Relaxed surfaces of CaGeO3 (I41/a)

Miller indices refer to the conventional cell with roughly a = 12.5 Å, c = 12.4 Å. A slab's termination, or an adsorbate's site, needn't be the most stable one. Unless it was free, the lattice is the bulk crystal's, which may come from another functional.

A (210) slab (64 Ca, 64 Ge and 192 O atoms), relaxed in r2SCAN with the first 140 atoms held:
320
Lattice="12.3632 0 0 0 27.9936 0 0 0 27.5416" pbc="T T F"
O 5.56 13.466 11.633
O 0.622 27.463 11.633
O 10.251 5.024 11.686
O 1.367 10.03 11.651
Ca 6.214 11.21 11.713
O 8.294 19.021 11.686
O 4.814 24.026 11.651
Ca 12.33 25.207 11.713
O 2.682 1.576 11.818
O 7.16 9.084 11.797
Ge 0.088 11.298 11.828
O 8.651 11.935 11.84
O 3.499 15.573 11.818
O 11.385 23.08 11.797
Ge 6.094 25.295 11.828
O 9.894 25.932 11.84
O 6.61 4.182 12.247
O 11.935 18.179 12.247
Ge 9.361 13.454 12.271
Ge 9.184 27.451 12.271
Ge 1.545 2.799 12.371
Ca 4.611 2.799 12.371
Ge 7.727 2.799 12.371
Ca 10.843 2.799 12.371
Ca 3.058 6.257 12.383
O 5.485 6.67 12.382
Ge 3.091 9.798 12.371
Ca 9.272 9.798 12.371
O 0.696 12.926 12.36
Ca 3.124 13.339 12.359
Ca 1.57 16.796 12.371
Ge 4.636 16.796 12.371
Ca 7.702 16.796 12.371
Ge 10.818 16.796 12.371
Ca 3.124 20.253 12.383
O 0.696 20.667 12.382
Ge 3.091 23.795 12.371
Ca 9.272 23.795 12.371
O 5.485 26.922 12.36
Ca 3.058 27.336 12.359
O 6.61 1.416 12.495
Ge 9.184 6.142 12.471
O 11.935 15.413 12.495
Ge 9.361 20.138 12.471
O 2.682 4.023 12.924
O 9.894 7.66 12.902
Ge 6.094 8.298 12.914
O 11.385 10.512 12.946
O 3.499 18.02 12.924
O 8.651 21.657 12.902
Ge 0.088 22.295 12.914
O 7.16 24.509 12.946
Ca 12.33 8.386 13.029
Ca 6.214 22.383 13.029
O 10.251 0.574 13.057
O 0.622 6.129 13.109
O 4.814 9.566 13.091
O 8.294 14.571 13.057
O 5.56 20.126 13.109
O 1.367 23.563 13.091
O 2.395 8.387 13.442
O 3.787 22.384 13.442
O 10.64 13.277 13.539
O 7.905 27.274 13.539
O 0.409 2.246 13.595
O 5.773 16.243 13.595
Ca 0 0 13.771
Ge 6.182 0 13.771
O 8.844 2.923 13.754
O 2.663 11.073 13.787
Ge 0 13.997 13.771
Ca 6.182 13.997 13.771
O 9.701 16.92 13.754
O 3.519 25.07 13.787
O 6.59 11.75 13.947
O 11.955 25.747 13.947
O 4.458 0.72 14.003
O 1.724 14.717 14.003
O 8.576 5.61 14.099
O 9.969 19.607 14.099
O 6.803 7.867 14.433
O 11.741 21.864 14.433
O 10.996 4.431 14.451
Ca 6.149 5.611 14.513
O 4.069 13.422 14.485
O 7.549 18.428 14.451
Ca 0.033 19.608 14.513
O 2.112 27.419 14.485
O 5.203 3.485 14.596
Ge 12.275 5.699 14.628
O 3.713 6.336 14.64
O 8.864 9.974 14.618
O 0.979 17.482 14.596
Ge 6.27 19.696 14.628
O 2.469 20.333 14.64
O 9.681 23.971 14.618
O 0.428 12.581 15.046
O 5.753 26.577 15.046
Ge 3.003 7.855 15.07
Ge 3.179 21.852 15.07
Ca 9.305 0.658 15.183
O 6.878 1.071 15.182
Ca 3.091 4.199 15.17
Ge 9.272 4.199 15.17
O 11.667 7.327 15.159
Ca 9.24 7.74 15.158
Ge 1.545 11.197 15.17
Ca 4.661 11.197 15.17
Ge 7.727 11.197 15.17
Ca 10.793 11.197 15.17
Ca 9.24 14.655 15.183
O 11.667 15.068 15.182
Ca 3.091 18.196 15.17
Ge 9.272 18.196 15.17
O 6.878 21.324 15.159
Ca 9.305 21.737 15.158
Ca 1.521 25.194 15.17
Ge 4.636 25.194 15.17
Ca 7.752 25.194 15.17
Ge 10.818 25.194 15.17
Ge 3.179 0.543 15.271
O 0.428 9.814 15.294
Ge 3.003 14.54 15.271
O 5.753 23.811 15.294
O 2.469 2.062 15.701
Ge 6.27 2.699 15.713
O 0.979 4.913 15.745
O 8.864 12.421 15.723
O 3.713 16.059 15.701
Ge 12.275 16.696 15.713
O 5.203 18.91 15.745
O 9.681 26.418 15.723
Ca 0.033 2.787 15.828
Ca 6.149 16.784 15.828
O 11.741 0.531 15.908
O 7.549 3.967 15.89
O 4.069 8.973 15.856
O 6.803 14.528 15.908
O 10.996 17.964 15.89
O 2.112 22.969 15.856
O 5.12 2.568 7.681
O 1.129 16.583 7.738
O 7.537 10.421 7.95
O 10.961 24.408 8.017
O 11.876 8.801 8.26
O 1.638 25.831 8.338
O 6.586 23.131 8.405
Ca 5.717 25.123 8.391
O 4.621 12.016 8.502
Ge 0.101 25.007 8.548
O 3.576 7.024 8.596
Ge 6.091 11.071 8.562
O 2.631 20.968 8.636
O 2.42 3.987 8.729
O 10.084 2.979 8.767
O 2.5 10.288 8.849
O 8.48 16.995 8.797
O 3.789 17.896 8.773
O 3.808 24.164 8.792
O 7.6 1.588 8.91
O 10.942 15.629 8.903
O 1.109 0.87 9.037
Ca 3.322 1.895 9.026
Ca 0.043 2.848 8.984
Ge 6.186 2.827 8.971
Ge 0.023 16.781 8.997
Ca 6.167 16.781 8.99
O 8.77 21.063 9.016
O 9.665 6.992 9.077
O 5.143 14.866 9.055
Ca 2.891 15.577 9.167
Ge 3.096 5.429 9.427
O 5.508 9.557 9.42
O 0.706 23.5 9.381
O 6.842 4.394 9.517
Ge 10.782 8.311 9.464
Ca 7.769 8.374 9.491
Ca 1.359 8.558 9.482
O 11.708 18.394 9.535
Ca 9.456 18.899 9.537
Ge 3.079 19.297 9.452
Ca 10.742 22.326 9.546
Ge 7.73 22.387 9.507
Ge 2.989 25.515 9.504
Ca 9.079 4.941 9.562
Ca 9.444 11.642 9.574
Ge 3.161 11.656 9.57
O 6.954 12.356 9.6
Ca 4.677 22.261 9.601
Ca 9.335 25.736 9.639
O 11.727 26.322 9.595
O 4.112 26.851 9.551
Ge 9.263 1.68 9.667
Ge 4.537 8.091 9.68
Ge 9.299 15.663 9.712
Ge 1.61 21.995 9.685
O 5.952 7.022 9.784
O 0.19 20.978 9.777
O 2.388 13.212 9.878
O 10.985 1.034 10.129
O 9.605 9.53 10.085
Ge 6.178 13.925 10.082
O 8.912 23.588 10.091
Ge 0.06 27.968 10.079
O 7.556 15.103 10.199
O 5.233 2.055 10.276
Ca 12.359 13.931 10.262
O 0.934 16.043 10.33
O 6.809 25.723 10.267
Ca 6.279 0.099 10.408
O 1.874 6.187 10.387
O 11.654 11.775 10.366
O 4.296 20.12 10.402
O 9.928 14.071 10.649
O 8.637 27.981 10.616
O 4.394 4.989 10.654
O 1.786 18.996 10.695
O 11.864 7.875 10.823
O 6.619 21.846 10.774
Ge 6.169 5.588 10.926
Ge 12.347 19.519 10.916
O 3.474 8.404 11.05
O 2.711 22.402 11.021
O 8.882 2.714 11.084
O 0.39 3.364 11.124
Ca 12.265 5.701 11.09
O 9.673 16.795 11.084
Ca 6.275 19.618 11.105
O 7.908 6.235 11.215
O 5.793 17.391 11.151
O 10.618 20.258 11.205
O 2.416 25.205 11.217
O 3.766 11.235 11.308
O 9.888 2.742 16.216
O 1.718 7.759 16.314
O 8.617 16.776 16.255
O 4.449 21.728 16.323
O 6.573 10.606 16.399
Ca 0.109 22.361 16.44
O 11.969 24.574 16.379
O 9.639 5.539 16.544
Ca 6.061 8.274 16.459
O 2.688 11.269 16.466
O 3.503 25.175 16.463
Ge 12.331 8.467 16.61
O 8.926 19.523 16.57
Ge 6.196 22.502 16.622
O 5.666 6.061 16.73
O 10.551 9.074 16.843
O 0.488 20.085 16.797
O 8 23.043 16.82
O 2.431 14.044 16.895
O 3.741 27.917 16.879
O 8.04 7.817 17.138
Ca 0.149 13.866 17.1
O 10.501 21.845 17.122
Ca 6.101 0.01 17.235
O 5.52 2.214 17.192
O 11.439 11.958 17.246
O 7.127 25.961 17.215
O 0.464 16.29 17.345
O 1.382 26.78 17.273
O 4.776 12.875 17.389
Ge 0.106 0.133 17.474
Ge 6.153 14.104 17.495
O 8.508 0.789 17.609
O 3.355 4.386 17.553
O 2.804 18.316 17.607
Ge 8.984 2.428 17.736
O 10.063 14.865 17.738
Ge 9.493 16.455 17.732
O 12.109 7.128 17.782
O 6.424 21.121 17.777
Ge 3.094 26.291 17.834
Ca 3.184 2.19 17.881
Ca 1.487 5.698 17.879
Ge 10.781 5.908 17.925
Ge 3.121 12.234 17.913
Ca 3.291 16.055 17.851
Ca 4.703 19.709 17.862
Ca 10.857 19.738 17.943
Ge 7.758 19.955 17.937
O 0.944 1.542 18.008
Ca 2.885 9.013 17.998
O 0.666 9.662 18.026
O 5.434 15.608 18.02
Ca 3.301 23.087 18.007
O 5.533 23.632 17.997
Ca 7.577 5.528 18.1
Ge 4.575 5.617 18.096
Ge 9.272 8.597 18.084
Ge 1.63 19.595 18.066
Ge 9.276 22.677 18.071
O 11.768 4.584 18.322
O 3.475 6.958 18.447
Ca 9.457 12.161 18.389
O 6.853 18.582 18.37
Ca 9.109 26.333 18.355
Ca 6.245 11.167 18.533
O 7.252 13.162 18.48
O 2.672 20.916 18.519
Ge 6.209 25.224 18.549
Ca 12.357 25.253 18.523
O 11.343 27.187 18.456
Ge 0.002 11.212 18.582
O 4.754 26.374 18.623
O 1.463 12.429 18.65
O 9.988 24.088 18.738
O 8.69 3.623 18.83
O 8.594 10.05 18.763
O 3.913 10.925 18.807
O 10.104 17.598 18.815
O 2.312 24.965 18.78
O 9.727 7.021 18.919
O 8.858 21.04 18.893
O 0.448 18.968 19.225
O 5.721 5.185 19.283
Ca 12.171 16.984 19.342
O 11.29 11.551 19.846
O 7.322 25.425 19.802

A (301) slab (48 Ca, 48 Ge and 144 O atoms), relaxed in r2SCAN with the first 109 atoms held:
240
Lattice="12.5191 0 0 -6.2596 19.5728 0 0 0 29.0974" pbc="T T F"
O 0.481 10.586 11.743
O -3.977 14.071 11.736
O -0.481 4.102 11.862
O 5.279 8.676 11.861
O -1.837 18.288 11.948
O 2.622 1.083 11.977
Ge 6.074 1.498 12.144
Ca -0.043 1.604 12.08
O 7.648 7.378 12.136
Ca -3.13 16.232 12.106
Ge 3.13 16.255 12.098
O 4.422 17.476 12.222
O 3.659 3.537 12.518
Ca 1.573 5.022 12.541
O 0.833 13.742 12.543
Ca 7.832 4.96 12.562
O -2.088 11.979 12.647
Ge -1.545 5.147 12.739
O 6.8 16.256 12.656
Ge 4.714 4.98 12.796
O 7.24 2.511 12.926
O 4.171 11.205 12.909
O -5.932 18.936 13.03
O 3.512 6.198 13.069
Ge 6.445 8.344 13.096
Ca 0.043 8.467 13.083
Ge -3.13 13.327 13.086
Ca 3.13 13.303 13.094
O 5.426 13.986 13.267
O 4.871 1.312 13.493
O 9.897 8.115 13.481
O 2.283 8.988 13.451
O 0.327 17.617 13.476
O 2.748 19.381 13.467
Ge 3.13 2.076 13.58
Ca 9.389 2.076 13.58
Ca 0 11.863 13.58
Ca 6.26 11.863 13.58
O 1.389 2.84 13.668
O 9.771 4.344 13.694
O -0.327 6.108 13.685
O -2.283 14.737 13.71
O 2.622 15.61 13.68
O 7.093 9.739 13.894
O 5.932 4.789 14.131
Ca -3.13 10.422 14.067
Ge 3.13 10.398 14.075
Ca -0.043 15.258 14.078
Ge 6.074 15.381 14.065
O -3.512 17.527 14.092
O 11.538 1.641 14.235
O 8.348 12.521 14.252
Ge 1.545 18.578 14.422
Ge -4.714 18.745 14.365
O 5.72 7.469 14.505
O 2.088 11.746 14.514
O 2.601 0.616 14.643
O -0.833 9.983 14.618
Ca -1.573 18.703 14.62
Ca 4.687 18.765 14.599
O 8.097 6.249 14.939
Ge 0.185 2.654 15.017
O 4.871 16.347 15.025
Ca 6.303 2.548 15.081
Ca 3.13 7.493 15.055
Ge 9.389 7.47 15.063
O 3.637 3.07 15.184
O 1.837 5.437 15.213
O 6.741 0.051 15.299
O 7.24 15.049 15.3
O 3.977 9.654 15.425
O -0.481 13.139 15.418
O 0.54 7.808 15.508
O 2.601 17.598 15.518
O -0.54 4.203 15.607
Ge 0 6.006 15.557
Ge 6.26 6.006 15.557
O 3.659 13.986 15.597
Ca -3.13 15.792 15.557
Ge 3.13 15.792 15.557
O 8.542 2.357 15.69
O -5.778 18.445 15.697
O 5.778 11.961 15.815
O -0.981 16.535 15.814
O -1.837 6.574 15.901
O 8.882 8.942 15.931
Ca 6.216 9.463 16.034
Ge 3.13 4.541 16.052
Ca 9.389 4.518 16.06
Ge -0.185 9.357 16.098
O 1.389 15.237 16.09
O 4.422 5.762 16.175
O 0.833 2.028 16.497
O -2.601 11.395 16.471
Ca 1.573 12.819 16.516
Ca 7.832 12.881 16.495
O 10.431 0.265 16.601
O 6.8 4.542 16.61
Ge -1.545 12.839 16.75
Ge 4.714 13.006 16.693
O 0.981 10.37 16.88
O -2.088 19.063 16.862
Ca 3.13 1.589 17.048
Ge 9.389 1.613 17.04
O 6.587 7.222 16.984
O -2.748 14.057 17.022
Ge 0.185 16.203 17.05
Ca 6.303 16.326 17.037
O 5.426 2.272 17.221
O 6.319 16.589 7.629
O -0.142 15.932 7.726
O -1.872 18.291 7.661
O 2.013 6.018 7.901
O -5.709 19.419 7.991
Ca 2.44 8.112 8.244
Ca -4.234 17.854 8.285
O 3.862 15.138 8.534
Ge -1.307 16.893 8.524
O 4.222 4.06 8.739
Ca 1.757 16.579 8.687
Ge 5.028 16.631 8.741
O 10.472 0.98 8.823
Ca 9.521 5.733 8.831
O 3.714 17.723 9.015
Ge 3.125 5.374 9.072
O -0.892 6.357 9.147
Ca 5.713 0.373 9.15
Ge 12.18 0.644 9.179
O 10.287 3.771 9.158
O 0.485 8.882 9.231
O 0.586 11.622 9.223
O 7.861 2.112 9.328
O -2.718 16.153 9.295
O 7.507 5.78 9.357
Ca 6.323 3.915 9.541
Ca -0.017 4.253 9.512
O -3.515 11.672 9.545
Ca -3.073 13.919 9.526
O 3.451 0.212 9.578
O 3.914 6.919 9.584
O 6.73 9.61 9.573
Ge 9.564 2.282 9.668
O -0.136 17.773 9.731
O 0.515 2.044 9.848
Ge 3.193 14.074 9.755
O 1.479 14.56 9.836
O 3.908 12.575 9.991
Ca 3.079 2.529 10.142
Ca 6.181 7.335 10.059
Ge -0.248 7.568 10.145
O 2.851 9.654 10.056
Ge 1.25 10.373 10.148
O 2.107 4.631 10.345
O 5.973 16.388 10.276
Ge 7.81 10.708 10.372
O -1.176 13.524 10.396
Ca -1.475 11.234 10.513
O 5.327 2.079 10.686
Ca 4.821 10.672 10.667
O 5.656 19.222 10.709
Ca 3.265 19.133 10.92
O -1.549 8.456 11.035
Ge 0.152 14.363 11.049
O -4.433 17.935 10.988
Ge -3.157 19.169 11.145
Ca 6.268 14.217 11.196
O 1.881 17.138 11.23
O 6.748 11.81 11.288
O 3.733 14.811 11.324
O 9.971 1.838 11.35
O 0.91 7.151 11.393
O 5.79 5.204 11.471
O 8.842 9.688 11.526
O 0.534 19.535 11.517
Ca 3.138 7.899 11.568
Ge 0.026 17.723 11.593
Ge 6.259 17.696 11.581
O 9.858 6.12 11.661
O -0.529 15.932 11.66
Ge 9.376 7.958 11.78
O -1.408 9.156 17.365
O 3.697 15.993 17.408
O 0.26 5.956 17.496
O 2.764 7.762 17.523
Ge 9.321 9.905 17.539
Ca 3.234 10.007 17.533
O 3.488 12.141 17.52
O 5.871 14.067 17.503
Ca 0.141 0.03 17.569
O 2.453 3.94 17.573
O 7.585 10.593 17.586
O -3.699 16.851 17.621
Ca 6.202 0.067 17.691
O 10.337 2.985 17.814
Ca 0.087 3.658 17.799
O 0.877 17.553 17.871
Ge 5.99 3.709 18.031
Ca 3.065 18.196 18.043
O 8.391 0.834 18.241
O 9.068 5.688 18.236
O -0.38 12.634 18.229
Ca -1.638 7.151 18.311
Ge -2.948 18.364 18.344
Ge 1.488 7.024 18.437
Ge 7.794 6.961 18.383
O -0.658 15.351 18.353
O 2.16 0.148 18.467
O 8.929 8.338 18.489
O 5.311 9.452 18.551
O 4.705 4.734 18.732
Ca 4.806 7.054 18.689
O 1.851 14.076 18.654
O 5.811 17.759 18.747
O 7.847 13.053 18.898
Ca -0.307 10.36 18.973
O -2.55 10.777 19.029
Ge 3.153 15.297 19.018
Ge 6.472 10.651 19.075
O 0.361 8.1 19.209
O 7.024 3.348 19.322
Ge 6.039 13.788 19.284
Ge 0.184 14.056 19.27
Ca -3.217 15.007 19.26
O -1.472 18.283 19.325
Ge 3.068 4.232 19.407
O 5.5 12.081 19.436
Ca 8.98 3.777 19.481
O 2.398 5.977 19.531
O 6.76 6.745 19.696
O 6.956 15.289 19.652
O 4.437 14.45 19.82
O 2.499 16.66 19.831
O -3.97 17.264 19.849
Ge -3.641 11.945 19.912
Ca 0.183 16.948 20.093
Ge 6.782 17.088 20.076
O 7.655 10.707 20.399
O -2.63 13.085 20.635
O -0.03 14.676 20.814
O 6.441 17.537 21.666

A (301) slab (48 Ca, 48 Ge and 144 O atoms), relaxed in r2SCAN with the first 109 atoms held:
240
Lattice="12.5191 0 0 -6.2596 19.5728 0 0 0 29.0974" pbc="T T F"
O 0.481 10.586 11.743
O -3.977 14.071 11.736
O -0.481 4.102 11.862
O 5.279 8.676 11.861
O -1.837 18.288 11.948
O 2.622 1.083 11.977
Ge 6.074 1.498 12.144
Ca -0.043 1.604 12.08
O 7.648 7.378 12.136
Ca -3.13 16.232 12.106
Ge 3.13 16.255 12.098
O 4.422 17.476 12.222
O 3.659 3.537 12.518
Ca 1.573 5.022 12.541
O 0.833 13.742 12.543
Ca 7.832 4.96 12.562
O -2.088 11.979 12.647
Ge -1.545 5.147 12.739
O 6.8 16.256 12.656
Ge 4.714 4.98 12.796
O 7.24 2.511 12.926
O 4.171 11.205 12.909
O -5.932 18.936 13.03
O 3.512 6.198 13.069
Ge 6.445 8.344 13.096
Ca 0.043 8.467 13.083
Ge -3.13 13.327 13.086
Ca 3.13 13.303 13.094
O 5.426 13.986 13.267
O 4.871 1.312 13.493
O 9.897 8.115 13.481
O 2.283 8.988 13.451
O 0.327 17.617 13.476
O 2.748 19.381 13.467
Ge 3.13 2.076 13.58
Ca 9.389 2.076 13.58
Ca 0 11.863 13.58
Ca 6.26 11.863 13.58
O 1.389 2.84 13.668
O 9.771 4.344 13.694
O -0.327 6.108 13.685
O -2.283 14.737 13.71
O 2.622 15.61 13.68
O 7.093 9.739 13.894
O 5.932 4.789 14.131
Ca -3.13 10.422 14.067
Ge 3.13 10.398 14.075
Ca -0.043 15.258 14.078
Ge 6.074 15.381 14.065
O -3.512 17.527 14.092
O 11.538 1.641 14.235
O 8.348 12.521 14.252
Ge 1.545 18.578 14.422
Ge -4.714 18.745 14.365
O 5.72 7.469 14.505
O 2.088 11.746 14.514
O 2.601 0.616 14.643
O -0.833 9.983 14.618
Ca -1.573 18.703 14.62
Ca 4.687 18.765 14.599
O 8.097 6.249 14.939
Ge 0.185 2.654 15.017
O 4.871 16.347 15.025
Ca 6.303 2.548 15.081
Ca 3.13 7.493 15.055
Ge 9.389 7.47 15.063
O 3.637 3.07 15.184
O 1.837 5.437 15.213
O 6.741 0.051 15.299
O 7.24 15.049 15.3
O 3.977 9.654 15.425
O -0.481 13.139 15.418
O 0.54 7.808 15.508
O 2.601 17.598 15.518
O -0.54 4.203 15.607
Ge 0 6.006 15.557
Ge 6.26 6.006 15.557
O 3.659 13.986 15.597
Ca -3.13 15.792 15.557
Ge 3.13 15.792 15.557
O 8.542 2.357 15.69
O -5.778 18.445 15.697
O 5.778 11.961 15.815
O -0.981 16.535 15.814
O -1.837 6.574 15.901
O 8.882 8.942 15.931
Ca 6.216 9.463 16.034
Ge 3.13 4.541 16.052
Ca 9.389 4.518 16.06
Ge -0.185 9.357 16.098
O 1.389 15.237 16.09
O 4.422 5.762 16.175
O 0.833 2.028 16.497
O -2.601 11.395 16.471
Ca 1.573 12.819 16.516
Ca 7.832 12.881 16.495
O 10.431 0.265 16.601
O 6.8 4.542 16.61
Ge -1.545 12.839 16.75
Ge 4.714 13.006 16.693
O 0.981 10.37 16.88
O -2.088 19.063 16.862
Ca 3.13 1.589 17.048
Ge 9.389 1.613 17.04
O 6.587 7.222 16.984
O -2.748 14.057 17.022
Ge 0.185 16.203 17.05
Ca 6.303 16.326 17.037
O 5.426 2.272 17.221
O 6.314 16.616 7.628
O -0.142 15.924 7.73
O -1.865 18.291 7.662
O 2.01 6.016 7.904
O -5.713 19.42 7.988
Ca 2.44 8.109 8.244
Ca -4.222 17.867 8.292
O 3.867 15.142 8.533
Ge -1.305 16.89 8.522
O 4.222 4.058 8.739
Ca 1.755 16.58 8.69
Ge 5.025 16.639 8.745
O 10.471 0.982 8.822
Ca 9.522 5.733 8.841
O 3.709 17.728 9.02
Ca 5.702 0.367 9.146
Ge 3.125 5.373 9.073
O -0.89 6.359 9.145
Ge 12.177 0.645 9.18
O 10.293 3.773 9.16
O 0.483 8.885 9.23
O 0.587 11.621 9.223
O 7.864 2.119 9.333
O -2.719 16.153 9.292
O 7.506 5.78 9.36
Ca 6.323 3.914 9.541
Ca -0.013 4.255 9.509
O -3.516 11.672 9.544
Ca -3.07 13.919 9.527
O 3.441 0.209 9.577
O 3.914 6.919 9.584
O 6.728 9.61 9.572
Ge 9.566 2.285 9.67
O -0.136 17.772 9.732
O 0.516 2.043 9.846
Ge 3.198 14.077 9.753
O 1.482 14.557 9.835
O 3.913 12.577 9.985
Ca 3.08 2.528 10.143
Ca 6.179 7.336 10.059
Ge -0.248 7.569 10.144
O 2.851 9.654 10.056
Ge 1.249 10.37 10.149
O 2.109 4.63 10.346
O 5.973 16.388 10.275
Ge 7.808 10.709 10.37
O -1.172 13.52 10.393
Ca -1.48 11.23 10.517
O 5.326 2.076 10.685
Ca 4.82 10.673 10.668
O 5.656 19.222 10.708
Ca 3.261 19.135 10.926
O -1.548 8.456 11.037
Ge 0.154 14.363 11.049
O -4.433 17.933 10.988
Ge -3.159 19.169 11.148
Ca 6.269 14.217 11.197
O 1.88 17.137 11.23
O 6.748 11.811 11.287
O 3.735 14.813 11.323
O 9.975 1.838 11.351
O 0.911 7.153 11.391
O 5.789 5.204 11.471
O 8.843 9.687 11.522
O 0.534 19.535 11.517
Ca 3.139 7.899 11.569
Ge 0.026 17.722 11.594
Ge 6.259 17.696 11.583
O 9.858 6.12 11.659
O -0.53 15.931 11.658
Ge 9.376 7.957 11.78
O -1.408 9.156 17.365
O 3.695 15.993 17.408
O 0.26 5.956 17.495
O 2.766 7.762 17.523
Ge 9.321 9.907 17.54
Ca 3.235 10.007 17.535
O 3.487 12.139 17.517
O 5.869 14.069 17.501
Ca 0.134 0.03 17.564
O 2.453 3.939 17.573
O 7.586 10.595 17.586
O -3.717 16.839 17.58
Ca 6.203 0.066 17.684
O 10.336 2.986 17.814
Ca 0.087 3.658 17.8
O 0.877 17.553 17.872
Ge 5.99 3.709 18.031
Ca 3.071 18.194 18.051
O 8.39 0.834 18.24
O 9.069 5.689 18.235
O -0.378 12.631 18.227
Ca -1.637 7.152 18.312
Ge -2.984 18.332 18.333
Ge 1.489 7.024 18.437
Ge 7.795 6.962 18.383
O -0.655 15.348 18.353
O 2.155 0.143 18.454
O 8.929 8.339 18.489
O 5.314 9.454 18.555
O 4.705 4.734 18.731
Ca 4.808 7.056 18.691
O 1.851 14.072 18.652
O 5.813 17.766 18.742
O 7.846 13.061 18.895
Ca -0.307 10.361 18.974
O -2.549 10.781 19.028
Ge 3.153 15.293 19.017
Ge 6.475 10.657 19.076
O 0.362 8.099 19.209
Ca -3.227 15.039 19.246
O 7.023 3.347 19.322
Ge 6.042 13.795 19.283
Ge 0.184 14.051 19.269
O -1.486 18.247 19.294
Ge 3.068 4.232 19.407
O 5.502 12.086 19.434
Ca 8.979 3.778 19.481
O 2.397 5.976 19.531
O 6.955 15.299 19.649
O 6.762 6.743 19.696
O 4.437 14.448 19.819
O 2.497 16.656 19.83
Ge -3.636 11.958 19.907
O -3.969 17.295 19.889
Ca 0.19 16.934 20.094
Ge 6.787 17.103 20.078
O 7.66 10.719 20.398
O -2.62 13.099 20.621
O -0.016 14.672 20.815
O 6.344 17.528 21.654
